Relaxed surfaces of CsFeAl2F9 (C2/c)

Miller indices refer to the conventional cell with roughly a = 7.2 Å, b = 12.2 Å, c = 7.5 Å, beta = 90.2°. A slab's termination, or an adsorbate's site, needn't be the most stable one. Unless it was free, the lattice is the bulk crystal's, which may come from another functional.

A (001) slab (8 Al, 4 Cs, 36 F and 4 Fe atoms), relaxed in r2SCAN with the first 22 atoms held:
52
Lattice="7.2384 0 0 -3.6018 6.2787 0 0 0 31.1638" pbc="T T F"
F -0.225 4.549 13.513
F 1.853 6.006 13.649
F -0.214 1.771 13.662
Al 0.011 0.02 13.769
Al 3.631 0.02 13.769
Fe -1.789 3.159 13.769
F 1.807 0.312 13.889
F 3.874 4.547 13.876
F 3.884 1.769 14.025
F 0.112 6.006 15.535
F 7.117 0.11 15.629
Cs 1.704 3.245 15.629
F -1.484 3.252 15.722
F 4.069 2.088 17.232
F 1.654 0.715 17.382
F 4.3 4.615 17.368
Al 0.023 0.039 17.488
Fe 3.642 0.039 17.488
Al -1.778 3.179 17.488
F -0.617 1.742 17.609
F 2.028 5.643 17.595
F -0.387 4.269 17.744
Cs 1.378 2.717 7.881
F 0.028 0.143 8.289
F -1.446 3.174 8.269
F 4.143 1.881 9.727
F 4.268 4.493 9.949
F 1.75 0.596 10.049
Al -1.747 3.116 9.974
Al -3.539 6.251 10.018
F 2.018 5.617 10.068
Fe 0.108 6.254 10.128
F -0.517 1.742 10.222
F -0.367 4.333 10.199
F 5.22 3.061 11.762
Cs 1.99 3.09 11.857
F -3.482 6.171 11.899
F 3.526 0.359 12.048
F 5.148 3.124 19.245
F -3.418 6.257 19.318
F 3.616 0.244 19.503
Cs 1.969 3.101 19.603
F -0.345 4.505 21.02
Al 0.072 0.008 21.06
F 1.947 5.902 21.073
Fe -1.743 3.155 21.247
Al 3.683 0.007 21.306
F 1.813 0.415 21.275
F 4.1 1.797 21.439
F -0.296 1.653 21.463
F 4.034 4.658 21.538
F 0.128 6.056 22.966
